Relaxed structures: Fd-3m Si(110) on C2/c SnNb2O6(100)

4 cells of Si(110) on 3 of SnNb2O6(100), with [001] along [001]; the film is strained by +2.2% and −4.8% in the plane and +0.2% along its normal. The learned potential PET-MAD placed the film on the substrate, for up to three pairs of terminations. DFT then relaxed up to 6 Å on each side of the interface, with the rest of the substrate held and the rest of the film rigid, and the same atoms of each slab alone.

The interface (H8Nb36O108Si96Sn18), relaxed in r2SCAN+rVV10:
266
Lattice="0 5.5504 0 -14.6292 0 0 0 0 64" pbc="T T F"
Sn -13.627 0.714 7.421
Sn -8.751 0.714 7.421
Sn -3.874 0.714 7.421
O -12.654 4.568 8.194
O -7.778 4.568 8.194
O -2.902 4.568 8.194
O -12.016 1.699 8.315
O -7.14 1.699 8.315
O -2.263 1.699 8.315
O -9.832 0.149 9.271
O -4.956 0.149 9.271
O -0.08 0.149 9.271
O -14.521 2.809 9.363
O -9.644 2.809 9.363
O -4.768 2.809 9.363
Nb -13.363 4.153 9.83
Nb -8.487 4.153 9.83
Nb -3.611 4.153 9.83
Nb -11.095 1.459 9.866
Nb -6.218 1.459 9.866
Nb -1.342 1.459 9.866
O -11.915 3.182 10.729
O -7.039 3.182 10.729
O -2.163 3.182 10.729
O -12.444 0.389 10.757
O -7.567 0.389 10.757
O -2.691 0.389 10.757
O -14.377 4.394 11.731
O -9.501 4.394 11.731
O -4.625 4.394 11.731
O -10.034 1.603 11.791
O -5.158 1.603 11.791
O -0.281 1.603 11.791
Nb -13.459 0.624 12.633
Nb -8.583 0.624 12.633
Nb -3.706 0.624 12.633
Nb -10.923 3.399 12.633
Nb -6.046 3.399 12.633
Nb -1.17 3.399 12.633
O -12.394 2.053 13.091
O -7.517 2.053 13.091
O -2.641 2.053 13.091
O -11.988 4.829 13.091
O -7.112 4.829 13.091
O -2.235 4.829 13.091
O -14.242 0.192 14.29
O -9.366 0.192 14.29
O -4.489 0.192 14.29
O -10.14 2.967 14.29
O -5.263 2.967 14.29
O -0.387 2.967 14.29
Sn -10.893 1.088 15.526
Sn -6.017 1.088 15.526
Sn -1.141 1.088 15.526
Sn -13.489 3.863 15.526
Sn -8.612 3.863 15.526
Sn -3.736 3.863 15.526
O -14.242 1.984 16.762
O -9.366 1.984 16.762
O -4.489 1.984 16.762
O -10.14 4.759 16.762
O -5.263 4.759 16.762
O -0.387 4.759 16.762
O -12.394 0.122 17.961
O -7.517 0.122 17.961
O -2.641 0.122 17.961
O -11.988 2.897 17.961
O -7.112 2.897 17.961
O -2.235 2.897 17.961
Nb -13.459 1.551 18.419
Nb -8.583 1.551 18.419
Nb -3.706 1.551 18.419
Nb -10.923 4.326 18.419
Nb -6.046 4.326 18.419
Nb -1.17 4.326 18.419
O -10.06 0.594 19.269
O -5.183 0.594 19.269
O -0.307 0.594 19.269
O -14.322 3.369 19.269
O -9.446 3.369 19.269
O -4.569 3.369 19.269
O -12.498 1.731 20.322
O -7.621 1.731 20.322
O -2.745 1.731 20.322
O -11.884 4.506 20.322
O -7.008 4.506 20.322
O -2.131 4.506 20.322
Nb -11.021 0.774 21.172
Nb -6.144 0.774 21.172
Nb -1.268 0.774 21.172
Nb -13.361 3.55 21.172
Nb -8.485 3.55 21.172
Nb -3.608 3.55 21.172
O -9.956 2.203 21.63
O -5.079 2.203 21.63
O -0.203 2.203 21.63
O -14.426 4.978 21.63
O -9.55 4.978 21.63
O -4.674 4.978 21.63
O -11.804 0.342 22.829
O -6.928 0.342 22.829
O -2.051 0.342 22.829
O -12.578 3.117 22.829
O -7.702 3.117 22.829
O -2.825 3.117 22.829
Sn -13.332 1.238 24.065
Sn -8.455 1.238 24.065
Sn -3.579 1.238 24.065
Sn -11.05 4.013 24.065
Sn -6.174 4.013 24.065
Sn -1.298 4.013 24.065
O -11.804 2.134 25.301
O -6.928 2.134 25.301
O -2.051 2.134 25.301
O -12.578 4.909 25.301
O -7.702 4.909 25.301
O -2.825 4.909 25.301
O -9.956 0.272 26.5
O -5.079 0.272 26.5
O -0.203 0.272 26.5
O -14.426 3.047 26.5
O -9.55 3.047 26.5
O -4.674 3.047 26.5
Nb -1.24 1.706 26.945
Nb -11.025 1.713 26.953
Nb -6.138 1.696 26.953
Nb -13.333 4.462 26.977
Nb -8.497 4.475 26.97
Nb -3.598 4.476 26.957
O -12.479 0.749 27.802
O -2.756 0.748 27.8
O -11.869 3.519 27.81
O -7.029 3.486 27.829
O -2.143 3.521 27.773
O -7.555 0.671 27.883
O -0.287 1.903 28.846
O -14.274 4.674 28.827
O -10.059 1.912 28.862
O -5.181 1.88 28.889
O -9.451 4.639 28.855
O -4.641 4.658 28.872
Nb -13.424 0.935 29.713
Nb -8.647 0.931 29.684
Nb -3.604 0.945 29.692
Nb -6.016 3.593 29.692
Nb -1.122 3.69 29.683
Nb -10.925 3.685 29.814
O -2.148 5.153 30.044
O -7.489 2.263 30.204
O -12.351 2.369 30.199
O -2.641 2.409 30.155
O -11.965 5.128 30.17
O -7.232 4.896 30.501
O -14.233 0.546 31.301
O -9.385 0.466 31.301
O -4.195 0.412 31.373
O -5.253 3.291 31.369
O -9.981 3.364 31.428
O -0.371 3.449 31.352
Sn -8.41 4.378 32.169
Sn -4.378 4.486 32.694
Sn -14.581 4.784 32.813
Si -7.226 2.42 33.99
Si -8.836 0.734 34.136
Si -12.802 0.907 34.132
Si -5.34 0.973 34.186
Si -1.529 1.035 34.155
Si -3.462 2.39 34.182
Si -10.789 1.895 34.421
Si -14.413 2.566 34.359
Si -10.787 3.681 36.045
Si -7.096 3.658 36.058
Si -3.454 3.762 36.13
Si -5.327 5.19 36.148
Si -1.664 5.267 36.148
Si -8.925 5.087 36.163
Si -12.591 5.18 36.151
Si -14.47 3.817 36.289
Si -8.955 0.939 38.064
Si -12.588 0.965 38.081
Si -5.298 0.959 38.088
Si -1.67 0.995 38.103
Si -14.439 2.379 38.12
Si -10.772 2.39 38.059
Si -7.125 2.376 38.053
Si -3.487 2.423 38.073
Si -14.447 3.739 40.008
Si -10.789 3.739 40.008
Si -7.132 3.739 40.008
Si -3.475 3.739 40.008
Si -12.618 5.165 40.008
Si -8.961 5.165 40.008
Si -5.303 5.165 40.008
Si -1.646 5.165 40.008
Si -12.618 0.964 41.932
Si -8.96 0.964 41.932
Si -5.303 0.964 41.932
Si -1.646 0.964 41.932
Si -14.447 2.39 41.932
Si -10.789 2.39 41.932
Si -7.132 2.39 41.932
Si -3.475 2.39 41.932
Si -14.447 3.739 43.857
Si -10.789 3.739 43.857
Si -7.132 3.739 43.857
Si -3.475 3.739 43.857
Si -12.618 5.165 43.857
Si -8.961 5.165 43.857
Si -5.303 5.165 43.857
Si -1.646 5.165 43.857
Si -12.618 0.964 45.781
Si -8.96 0.964 45.781
Si -5.303 0.964 45.781
Si -1.646 0.964 45.781
Si -14.447 2.39 45.781
Si -10.789 2.39 45.781
Si -7.132 2.39 45.781
Si -3.475 2.39 45.781
Si -14.447 3.739 47.706
Si -10.789 3.739 47.706
Si -7.132 3.739 47.706
Si -3.475 3.739 47.706
Si -12.618 5.165 47.706
Si -8.961 5.165 47.706
Si -5.303 5.165 47.706
Si -1.646 5.165 47.706
Si -12.618 0.964 49.63
Si -8.96 0.964 49.63
Si -5.303 0.964 49.63
Si -1.646 0.964 49.63
Si -14.447 2.39 49.63
Si -10.789 2.39 49.63
Si -7.132 2.39 49.63
Si -3.475 2.39 49.63
Si -14.443 3.744 51.547
Si -10.785 3.744 51.547
Si -7.128 3.744 51.547
Si -3.471 3.744 51.547
Si -12.614 5.163 51.547
Si -8.957 5.163 51.547
Si -5.299 5.163 51.547
Si -1.642 5.163 51.547
Si -12.611 0.971 53.461
Si -8.954 0.971 53.461
Si -5.296 0.971 53.461
Si -1.639 0.971 53.461
Si -14.439 2.391 53.463
Si -10.782 2.391 53.463
Si -7.124 2.391 53.463
Si -3.467 2.391 53.463
Si -14.44 3.757 55.363
Si -10.783 3.757 55.363
Si -7.125 3.757 55.363
Si -3.468 3.757 55.363
Si -12.611 5.158 55.362
Si -8.954 5.158 55.362
Si -5.296 5.158 55.362
Si -1.639 5.158 55.362
H -12.611 0.46 56.591
H -8.953 0.46 56.591
H -5.296 0.46 56.591
H -1.639 0.46 56.591
H -14.436 2.903 56.589
H -10.779 2.903 56.589
H -7.122 2.903 56.589
H -3.464 2.903 56.589

The strained slab of Fd-3m Si(110) alone (H8Si96), relaxed in r2SCAN+rVV10:
104
Lattice="0 5.5504 0 -14.6292 0 0 0 0 35.84" pbc="T T F"
Si -14.462 2.539 6.631
Si -10.805 2.539 6.632
Si -7.148 2.539 6.632
Si -3.49 2.539 6.632
Si -12.633 1.372 7.388
Si -8.976 1.372 7.388
Si -5.319 1.372 7.388
Si -1.662 1.372 7.388
Si -14.462 3.674 8.726
Si -10.805 3.675 8.726
Si -7.148 3.675 8.726
Si -3.491 3.675 8.727
Si -12.634 5.098 8.802
Si -8.976 5.098 8.802
Si -5.32 5.098 8.802
Si -1.662 5.098 8.802
Si -12.633 0.941 10.721
Si -8.976 0.941 10.721
Si -5.32 0.941 10.721
Si -1.662 0.941 10.721
Si -14.462 2.374 10.695
Si -10.805 2.375 10.695
Si -7.148 2.375 10.695
Si -3.491 2.374 10.695
Si -14.462 3.704 12.64
Si -10.805 3.704 12.64
Si -7.148 3.704 12.64
Si -3.49 3.704 12.64
Si -12.634 5.13 12.64
Si -8.977 5.13 12.64
Si -5.319 5.13 12.64
Si -1.662 5.13 12.64
Si -12.634 0.929 14.564
Si -8.976 0.929 14.564
Si -5.319 0.929 14.564
Si -1.662 0.929 14.564
Si -14.463 2.355 14.564
Si -10.805 2.355 14.564
Si -7.148 2.355 14.564
Si -3.491 2.355 14.564
Si -14.462 3.704 16.489
Si -10.805 3.704 16.489
Si -7.148 3.704 16.489
Si -3.49 3.704 16.489
Si -12.634 5.13 16.489
Si -8.977 5.13 16.489
Si -5.319 5.13 16.489
Si -1.662 5.13 16.489
Si -12.634 0.929 18.413
Si -8.976 0.929 18.413
Si -5.319 0.929 18.413
Si -1.662 0.929 18.413
Si -14.463 2.355 18.413
Si -10.805 2.355 18.413
Si -7.148 2.355 18.413
Si -3.491 2.355 18.413
Si -14.462 3.704 20.337
Si -10.805 3.704 20.337
Si -7.148 3.704 20.337
Si -3.49 3.704 20.337
Si -12.634 5.13 20.337
Si -8.977 5.13 20.337
Si -5.319 5.13 20.337
Si -1.662 5.13 20.337
Si -12.634 0.929 22.262
Si -8.976 0.929 22.262
Si -5.319 0.929 22.262
Si -1.662 0.929 22.262
Si -14.463 2.355 22.262
Si -10.805 2.355 22.262
Si -7.148 2.355 22.262
Si -3.491 2.355 22.262
Si -14.458 3.709 24.179
Si -10.801 3.709 24.179
Si -7.144 3.709 24.179
Si -3.486 3.709 24.179
Si -12.63 5.128 24.179
Si -8.973 5.128 24.179
Si -5.315 5.128 24.179
Si -1.658 5.128 24.179
Si -12.627 0.935 26.093
Si -8.969 0.935 26.093
Si -5.312 0.935 26.093
Si -1.655 0.935 26.093
Si -14.455 2.356 26.095
Si -10.797 2.356 26.095
Si -7.14 2.356 26.095
Si -3.483 2.356 26.095
Si -14.456 3.722 27.995
Si -10.798 3.722 27.995
Si -7.141 3.722 27.995
Si -3.484 3.722 27.995
Si -12.627 5.123 27.994
Si -8.969 5.123 27.994
Si -5.312 5.123 27.994
Si -1.655 5.123 27.994
H -12.626 0.425 29.223
H -8.969 0.425 29.223
H -5.312 0.425 29.223
H -1.655 0.425 29.223
H -14.452 2.867 29.221
H -10.795 2.867 29.221
H -7.138 2.867 29.221
H -3.48 2.867 29.221
